Relaxed structures: P63/mmc TaS2(0001) on P63/mmc PtSb(10-10)

10 cells of TaS2(0001) on 4 of PtSb(10-10), with [1-100] along [0001]; the film is strained by +0.2% and −4.1% in the plane and +1.8% along its normal. The learned potential PET-MAD placed the film on the substrate, for up to three pairs of terminations. DFT then relaxed up to 6 Å on each side of the interface, with the rest of the substrate held and the rest of the film rigid, and the same atoms of each slab alone.

The interface (32 Pt, 40 S, 32 Sb and 20 Ta atoms), relaxed in r2SCAN+rVV10:
124
Lattice="0 5.5203 0 -16.6398 0 0 0 0 38.4" pbc="T T F"
Sb -12.48 1.378 6.896
Sb -8.32 1.378 6.896
Sb -4.16 1.378 6.896
Sb 0 1.378 6.896
Pt -14.566 0.005 8.111
Pt -10.406 0.005 8.111
Pt -6.246 0.005 8.111
Pt -2.086 0.005 8.111
Pt -14.562 2.747 8.109
Pt -10.402 2.747 8.109
Pt -6.242 2.747 8.109
Pt -2.082 2.747 8.109
Sb -12.481 4.137 9.153
Sb -8.321 4.137 9.153
Sb -4.161 4.137 9.153
Sb -0.002 4.137 9.153
Sb -14.56 1.378 10.436
Sb -10.4 1.378 10.436
Sb -6.24 1.378 10.436
Sb -2.08 1.378 10.436
Pt -12.48 2.765 11.6
Pt -8.32 2.765 11.6
Pt -4.16 2.765 11.6
Pt 0 2.765 11.6
Pt -12.481 5.516 11.597
Pt -8.321 5.516 11.597
Pt -4.161 5.516 11.597
Pt -0.001 5.516 11.597
Sb -14.56 4.14 12.786
Sb -10.4 4.14 12.786
Sb -6.24 4.14 12.786
Sb -2.08 4.14 12.786
Sb -12.48 1.38 13.986
Sb -8.32 1.38 13.986
Sb -4.16 1.38 13.986
Sb 0 1.38 13.986
Pt -10.4 2.764 15.134
Pt -2.08 5.506 15.128
Pt -14.565 0.002 15.156
Pt -10.4 0.017 15.183
Pt -6.235 0.002 15.155
Pt -14.554 2.75 15.163
Pt -6.246 2.75 15.163
Pt -2.08 2.734 15.194
Sb -12.48 4.137 16.318
Sb -8.319 4.137 16.317
Sb -4.16 4.136 16.316
Sb 0 4.136 16.316
Sb -2.079 1.296 17.611
Sb -14.561 1.37 17.612
Sb -10.4 1.436 17.608
Sb -6.239 1.369 17.611
Pt -12.458 0.014 18.621
Pt -8.341 0.014 18.62
Pt -4.126 2.727 18.604
Pt -0.034 2.727 18.605
Pt -12.511 2.779 18.647
Pt -8.288 2.779 18.647
Pt -16.612 5.479 18.651
Pt -4.187 5.479 18.65
Sb -14.551 4.136 19.819
Sb -6.247 4.136 19.818
Sb -2.08 4.06 19.82
Sb -10.4 4.198 19.797
S -15.389 2.631 22.334
S -12.067 2.638 22.31
S -8.735 2.638 22.31
S -5.414 2.63 22.333
S -13.726 5.401 22.35
S -7.076 5.4 22.349
S -3.752 5.392 22.347
S -0.411 5.392 22.348
S -2.082 2.615 22.35
S -10.401 5.403 22.353
Ta -7.073 1.75 23.909
Ta -3.749 1.73 23.92
Ta -0.414 1.73 23.92
Ta -13.73 1.751 23.909
Ta -10.401 1.768 23.899
Ta -15.392 4.488 23.929
Ta -12.064 4.475 23.911
Ta -8.738 4.474 23.911
Ta -5.411 4.487 23.928
Ta -2.082 4.493 23.929
S -15.391 2.632 25.49
S -12.063 2.633 25.486
S -8.739 2.632 25.486
S -5.412 2.631 25.49
S -2.082 2.631 25.486
S -13.723 5.402 25.474
S -10.399 5.407 25.458
S -7.078 5.401 25.474
S -3.746 5.396 25.491
S -0.418 5.396 25.491
S -15.405 0.765 28.444
S -12.077 0.765 28.444
S -8.749 0.765 28.444
S -5.421 0.765 28.444
S -2.093 0.765 28.444
S -13.741 3.526 28.444
S -10.413 3.526 28.444
S -7.085 3.526 28.444
S -3.757 3.526 28.444
S -0.429 3.526 28.444
Ta -13.743 1.666 30.011
Ta -10.415 1.666 30.011
Ta -7.087 1.666 30.011
Ta -3.759 1.666 30.011
Ta -0.431 1.666 30.011
Ta -15.407 4.426 30.011
Ta -12.079 4.426 30.011
Ta -8.751 4.426 30.011
Ta -5.423 4.426 30.011
Ta -2.095 4.426 30.011
S -15.409 0.761 31.59
S -12.081 0.761 31.59
S -8.753 0.761 31.59
S -5.425 0.761 31.59
S -2.097 0.761 31.59
S -13.745 3.521 31.59
S -10.417 3.521 31.59
S -7.089 3.521 31.59
S -3.761 3.521 31.59
S -0.433 3.521 31.59

The strained slab of P63/mmc TaS2(0001) alone (40 S and 20 Ta atoms), relaxed in r2SCAN+rVV10:
60
Lattice="0 5.5203 0 -16.6398 0 0 0 0 22.4" pbc="T T F"
S -15.383 2.62 6.565
S -12.055 2.621 6.566
S -8.728 2.62 6.565
S -5.399 2.62 6.565
S -2.071 2.62 6.565
S -13.719 5.38 6.565
S -10.391 5.38 6.565
S -7.063 5.381 6.565
S -3.736 5.38 6.565
S -0.407 5.381 6.565
Ta -13.718 1.716 8.141
Ta -10.391 1.716 8.141
Ta -7.063 1.718 8.141
Ta -3.735 1.716 8.14
Ta -0.407 1.717 8.14
Ta -15.383 4.476 8.141
Ta -12.055 4.478 8.141
Ta -8.726 4.476 8.141
Ta -5.399 4.476 8.141
Ta -2.071 4.477 8.14
S -15.383 2.623 9.709
S -12.055 2.624 9.71
S -8.727 2.623 9.71
S -5.399 2.623 9.71
S -2.071 2.623 9.71
S -13.719 5.383 9.71
S -10.391 5.383 9.71
S -7.063 5.384 9.71
S -3.736 5.383 9.71
S -0.407 5.383 9.709
S -15.387 0.782 12.689
S -12.059 0.782 12.689
S -8.731 0.782 12.689
S -5.403 0.782 12.689
S -2.075 0.782 12.689
S -13.723 3.543 12.689
S -10.395 3.543 12.689
S -7.067 3.543 12.689
S -3.74 3.543 12.689
S -0.411 3.543 12.689
Ta -13.725 1.683 14.257
Ta -10.397 1.683 14.257
Ta -7.069 1.683 14.257
Ta -3.741 1.683 14.257
Ta -0.413 1.683 14.257
Ta -15.389 4.443 14.257
Ta -12.061 4.443 14.257
Ta -8.733 4.443 14.257
Ta -5.405 4.443 14.257
Ta -2.078 4.443 14.257
S -15.391 0.778 15.836
S -12.063 0.778 15.836
S -8.735 0.778 15.836
S -5.407 0.778 15.836
S -2.079 0.778 15.836
S -13.727 3.538 15.836
S -10.399 3.538 15.836
S -7.071 3.538 15.836
S -3.743 3.538 15.836
S -0.415 3.538 15.836
